Relaxed surfaces of RhFeAs4 (P2/m)

Miller indices refer to the conventional cell with roughly a = 5.3 Å, b = 3.0 Å, c = 6.1 Å, beta = 90.2°. A slab's termination, or an adsorbate's site, needn't be the most stable one. Unless it was free, the lattice is the bulk crystal's, which may come from another functional.

A (110) slab (48 As, 12 Fe and 12 Rh atoms), relaxed in RPBE:
72
Lattice="12.2652 0 0 -6.1401 12.376 0 0 0 20.6894" pbc="T T F"
As 0.919 8.353 7.247
As 7.051 8.353 7.247
As 0.921 2.163 7.253
As 7.054 2.163 7.253
As 2.303 5.182 7.363
As 8.435 5.182 7.363
As -3.838 11.372 7.356
As 2.295 11.372 7.356
Fe 3.026 3.019 7.885
Fe 9.159 3.019 7.885
As -0.828 3.838 7.944
As 5.304 3.838 7.944
Rh 0.09 6.133 7.856
Rh 6.223 6.133 7.856
Fe -3.106 9.207 7.874
Fe 3.026 9.207 7.874
As -0.831 10.023 7.943
As 5.301 10.023 7.943
Rh -6.049 12.32 7.853
Rh 0.084 12.32 7.853
As 3.883 0.828 8.077
As 10.015 0.828 8.077
As -2.249 7.019 8.074
As 3.884 7.019 8.074
As 2.25 3.772 9.925
As 8.382 3.772 9.925
As -3.885 9.968 9.912
As 2.247 9.968 9.912
As 0.9 0.77 9.952
As 7.033 0.77 9.952
As 0.892 6.961 9.956
As 7.024 6.961 9.956
Fe 3.068 1.561 10.341
Fe 9.2 1.561 10.341
Rh -0.004 4.657 10.345
Rh 6.129 4.657 10.345
Fe -3.075 7.754 10.349
Fe 3.057 7.754 10.349
Rh -0.008 10.845 10.345
Rh 6.125 10.845 10.345
As -0.899 2.354 10.734
As 5.233 2.354 10.734
As -0.908 8.544 10.737
As 5.225 8.544 10.737
As -2.257 5.543 10.765
As 3.875 5.543 10.765
As -2.262 11.722 10.778
As 3.87 11.722 10.778
As 2.241 2.295 12.615
As 8.374 2.295 12.615
As -3.89 8.487 12.612
As 2.242 8.487 12.612
As 0.821 5.477 12.746
As 6.954 5.477 12.746
As -5.316 11.668 12.746
As 0.816 11.668 12.746
Fe 3.099 0.107 12.815
Fe 9.231 0.107 12.815
Rh -0.097 3.182 12.834
Rh 6.035 3.182 12.834
Fe -3.034 6.296 12.804
Fe 3.099 6.296 12.804
Rh -0.099 9.371 12.837
Rh 6.034 9.371 12.837
As 3.822 4.133 13.326
As 9.955 4.133 13.326
As -2.31 10.319 13.334
As 3.823 10.319 13.334
As 5.206 0.962 13.442
As 11.339 0.962 13.442
As -0.929 7.152 13.436
As 5.204 7.152 13.436

A (110) slab with H added as an adsorbate (48 As, 12 Fe, 1 H and 12 Rh atoms, net moment 0.1 μB), relaxed in RPBE with the first 40 atoms held:
73
Lattice="12.2652 0 0 6.125 12.376 0 0 0 20.6894" pbc="T T F"
As 7.054 2.163 6.003
As 13.186 2.163 6.003
As 7.051 8.353 5.997
As 13.184 8.353 5.997
As 8.435 5.182 6.113
As 14.568 5.182 6.113
As 8.427 11.372 6.106
As 14.56 11.372 6.106
Fe 3.026 3.019 6.635
Fe 9.159 3.019 6.635
Rh 6.223 6.133 6.606
Rh 12.355 6.133 6.606
Fe 9.159 9.207 6.624
Fe 15.292 9.207 6.624
Rh 6.216 12.32 6.603
Rh 12.349 12.32 6.603
As 5.304 3.838 6.694
As 11.437 3.838 6.694
As 5.301 10.023 6.693
As 11.434 10.023 6.693
As 3.883 0.828 6.827
As 10.015 0.828 6.827
As 3.884 7.019 6.824
As 10.017 7.019 6.824
As 0.9 0.77 8.702
As 7.033 0.77 8.702
As 2.25 3.772 8.675
As 8.382 3.772 8.675
As 7.024 6.961 8.706
As 13.157 6.961 8.706
As 8.38 9.968 8.662
As 14.512 9.968 8.662
Fe 3.068 1.561 9.091
Fe 9.2 1.561 9.091
Rh 6.129 4.657 9.095
Rh 12.261 4.657 9.095
Fe 9.19 7.754 9.099
Fe 15.322 7.754 9.099
Rh 6.125 10.845 9.095
Rh 12.258 10.845 9.095
As 5.23 2.353 9.476
As 11.369 2.357 9.483
As 3.876 5.541 9.515
As 10.007 5.577 9.473
As 5.223 8.545 9.486
As 11.356 8.548 9.488
As 10.002 11.722 9.529
As 16.137 11.722 9.519
As 8.386 8.475 11.346
As 8.364 2.248 11.356
As 2.244 2.273 11.36
As 14.509 8.468 11.366
As 6.941 5.458 11.494
As 13.071 5.452 11.522
Fe 9.226 6.277 11.536
As 6.964 11.643 11.497
As 13.093 11.646 11.498
Fe 3.105 0.085 11.567
Fe 9.242 0.076 11.561
Rh 12.189 3.134 11.6
Rh 6.032 3.158 11.58
Fe 15.362 6.278 11.559
Rh 6.038 9.35 11.588
Rh 12.168 9.354 11.592
As 3.82 4.112 12.08
As 9.96 10.303 12.097
As 16.094 10.296 12.091
As 5.206 0.938 12.185
As 11.35 0.932 12.194
As 9.95 4.046 12.182
As 5.201 7.137 12.194
As 11.336 7.13 12.195
H 9.629 3.931 13.686

A (110) slab with H added as an adsorbate (48 As, 12 Fe, 1 H and 12 Rh atoms, net moment 0.1 μB), relaxed in RPBE with the first 40 atoms held:
73
Lattice="12.2652 0 0 6.125 12.376 0 0 0 20.6894" pbc="T T F"
As 7.054 2.163 6.003
As 13.186 2.163 6.003
As 7.051 8.353 5.997
As 13.184 8.353 5.997
As 8.435 5.182 6.113
As 14.568 5.182 6.113
As 8.427 11.372 6.106
As 14.56 11.372 6.106
Fe 3.026 3.019 6.635
Fe 9.159 3.019 6.635
Rh 6.223 6.133 6.606
Rh 12.355 6.133 6.606
Fe 9.159 9.207 6.624
Fe 15.292 9.207 6.624
Rh 6.216 12.32 6.603
Rh 12.349 12.32 6.603
As 5.304 3.838 6.694
As 11.437 3.838 6.694
As 5.301 10.023 6.693
As 11.434 10.023 6.693
As 3.883 0.828 6.827
As 10.015 0.828 6.827
As 3.884 7.019 6.824
As 10.017 7.019 6.824
As 0.9 0.77 8.702
As 7.033 0.77 8.702
As 2.25 3.772 8.675
As 8.382 3.772 8.675
As 7.024 6.961 8.706
As 13.157 6.961 8.706
As 8.38 9.968 8.662
As 14.512 9.968 8.662
Fe 3.068 1.561 9.091
Fe 9.2 1.561 9.091
Rh 6.129 4.657 9.095
Rh 12.261 4.657 9.095
Fe 9.19 7.754 9.099
Fe 15.322 7.754 9.099
Rh 6.125 10.845 9.095
Rh 12.258 10.845 9.095
As 5.234 2.353 9.488
As 11.365 2.354 9.484
As 3.866 5.532 9.514
As 10.006 5.542 9.524
As 5.219 8.544 9.479
As 11.357 8.545 9.486
As 10.005 11.726 9.526
As 16.131 11.723 9.535
As 14.518 8.504 11.349
As 2.25 2.306 11.367
As 8.383 2.308 11.367
As 8.403 8.514 11.362
As 6.983 5.474 11.49
As 13.092 5.486 11.493
As 6.953 11.7 11.487
As 13.09 11.677 11.485
Fe 3.119 0.123 11.563
Fe 9.234 0.12 11.563
Rh 6.044 3.194 11.585
Rh 12.173 3.19 11.58
Fe 9.237 6.311 11.557
Fe 15.366 6.304 11.55
Rh 12.176 9.38 11.583
Rh 6.083 9.453 11.649
As 5.182 7.149 12.03
As 3.828 4.141 12.075
As 9.964 4.147 12.084
As 9.974 10.339 12.094
As 16.074 10.35 12.113
As 5.219 0.975 12.191
As 11.332 0.978 12.193
As 11.346 7.162 12.183
H 6.411 9.517 13.21

A (110) slab with H added as an adsorbate (48 As, 12 Fe, 1 H and 12 Rh atoms, net moment 0.6 μB), relaxed in RPBE with the first 40 atoms held:
73
Lattice="12.2652 0 0 6.125 12.376 0 0 0 20.6894" pbc="T T F"
As 7.054 2.163 6.003
As 13.186 2.163 6.003
As 7.051 8.353 5.997
As 13.184 8.353 5.997
As 8.435 5.182 6.113
As 14.568 5.182 6.113
As 8.427 11.372 6.106
As 14.56 11.372 6.106
Fe 3.026 3.019 6.635
Fe 9.159 3.019 6.635
Rh 6.223 6.133 6.606
Rh 12.355 6.133 6.606
Fe 9.159 9.207 6.624
Fe 15.292 9.207 6.624
Rh 6.216 12.32 6.603
Rh 12.349 12.32 6.603
As 5.304 3.838 6.694
As 11.437 3.838 6.694
As 5.301 10.023 6.693
As 11.434 10.023 6.693
As 3.883 0.828 6.827
As 10.015 0.828 6.827
As 3.884 7.019 6.824
As 10.017 7.019 6.824
As 0.9 0.77 8.702
As 7.033 0.77 8.702
As 2.25 3.772 8.675
As 8.382 3.772 8.675
As 7.024 6.961 8.706
As 13.157 6.961 8.706
As 8.38 9.968 8.662
As 14.512 9.968 8.662
Fe 3.068 1.561 9.091
Fe 9.2 1.561 9.091
Rh 6.129 4.657 9.095
Rh 12.261 4.657 9.095
Fe 9.19 7.754 9.099
Fe 15.322 7.754 9.099
Rh 6.125 10.845 9.095
Rh 12.258 10.845 9.095
As 5.235 2.357 9.472
As 11.365 2.355 9.485
As 3.871 5.54 9.522
As 10.007 5.539 9.52
As 5.224 8.545 9.485
As 11.356 8.546 9.473
As 9.999 11.732 9.506
As 16.137 11.723 9.526
As 2.247 2.322 11.345
As 8.385 2.3 11.367
As 8.369 8.484 11.357
As 14.509 8.496 11.365
As 6.96 5.481 11.508
As 13.094 5.485 11.503
As 6.964 11.689 11.471
As 13.09 11.683 11.489
Fe 9.243 0.114 11.566
Fe 3.066 0.161 11.636
Rh 6.041 3.19 11.575
Rh 12.173 3.193 11.584
Fe 9.238 6.305 11.555
Fe 15.368 6.305 11.558
Rh 6.042 9.385 11.58
Rh 12.161 9.39 11.578
As 9.968 10.371 11.986
As 3.837 4.146 12.096
As 9.965 4.141 12.083
As 16.095 10.327 12.085
As 5.219 0.977 12.158
As 11.351 0.969 12.187
As 5.211 7.167 12.187
As 11.335 7.168 12.171
H 2.642 0.629 13.031

A (110) slab with OH added as an adsorbate (48 As, 12 Fe, 1 H, 1 O and 12 Rh atoms, net moment 0.1 μB), relaxed in RPBE with the first 40 atoms held:
74
Lattice="12.2652 0 0 6.125 12.376 0 0 0 20.6894" pbc="T T F"
As 7.054 2.163 6.003
As 13.186 2.163 6.003
As 7.051 8.353 5.997
As 13.184 8.353 5.997
As 8.435 5.182 6.113
As 14.568 5.182 6.113
As 8.427 11.372 6.106
As 14.56 11.372 6.106
Fe 3.026 3.019 6.635
Fe 9.159 3.019 6.635
Rh 6.223 6.133 6.606
Rh 12.355 6.133 6.606
Fe 9.159 9.207 6.624
Fe 15.292 9.207 6.624
Rh 6.216 12.32 6.603
Rh 12.349 12.32 6.603
As 5.304 3.838 6.694
As 11.437 3.838 6.694
As 5.301 10.023 6.693
As 11.434 10.023 6.693
As 3.883 0.828 6.827
As 10.015 0.828 6.827
As 3.884 7.019 6.824
As 10.017 7.019 6.824
As 0.9 0.77 8.702
As 7.033 0.77 8.702
As 2.25 3.772 8.675
As 8.382 3.772 8.675
As 7.024 6.961 8.706
As 13.157 6.961 8.706
As 8.38 9.968 8.662
As 14.512 9.968 8.662
Fe 3.068 1.561 9.091
Fe 9.2 1.561 9.091
Rh 6.129 4.657 9.095
Rh 12.261 4.657 9.095
Fe 9.19 7.754 9.099
Fe 15.322 7.754 9.099
Rh 6.125 10.845 9.095
Rh 12.258 10.845 9.095
As 5.231 2.353 9.479
As 11.367 2.355 9.481
As 3.876 5.541 9.515
As 10.004 5.571 9.482
As 5.223 8.544 9.485
As 11.356 8.548 9.488
As 10.002 11.721 9.528
As 16.137 11.721 9.52
As 8.366 2.254 11.346
As 8.386 8.48 11.346
As 2.247 2.277 11.359
As 14.51 8.471 11.365
As 6.956 5.461 11.512
As 13.075 5.459 11.516
Fe 9.228 6.284 11.531
As 6.961 11.651 11.499
As 13.093 11.651 11.497
Fe 3.107 0.09 11.565
Fe 9.24 0.082 11.557
Rh 12.185 3.141 11.597
Rh 6.036 3.163 11.583
Fe 15.364 6.281 11.556
Rh 6.038 9.355 11.585
Rh 12.168 9.357 11.592
As 3.824 4.118 12.077
As 9.96 10.308 12.095
As 16.095 10.302 12.087
As 5.207 0.944 12.181
As 11.347 0.941 12.203
As 9.973 4.075 12.178
As 5.203 7.139 12.187
As 11.333 7.134 12.199
O 9.751 3.93 14.005
H 9.042 4.539 14.282
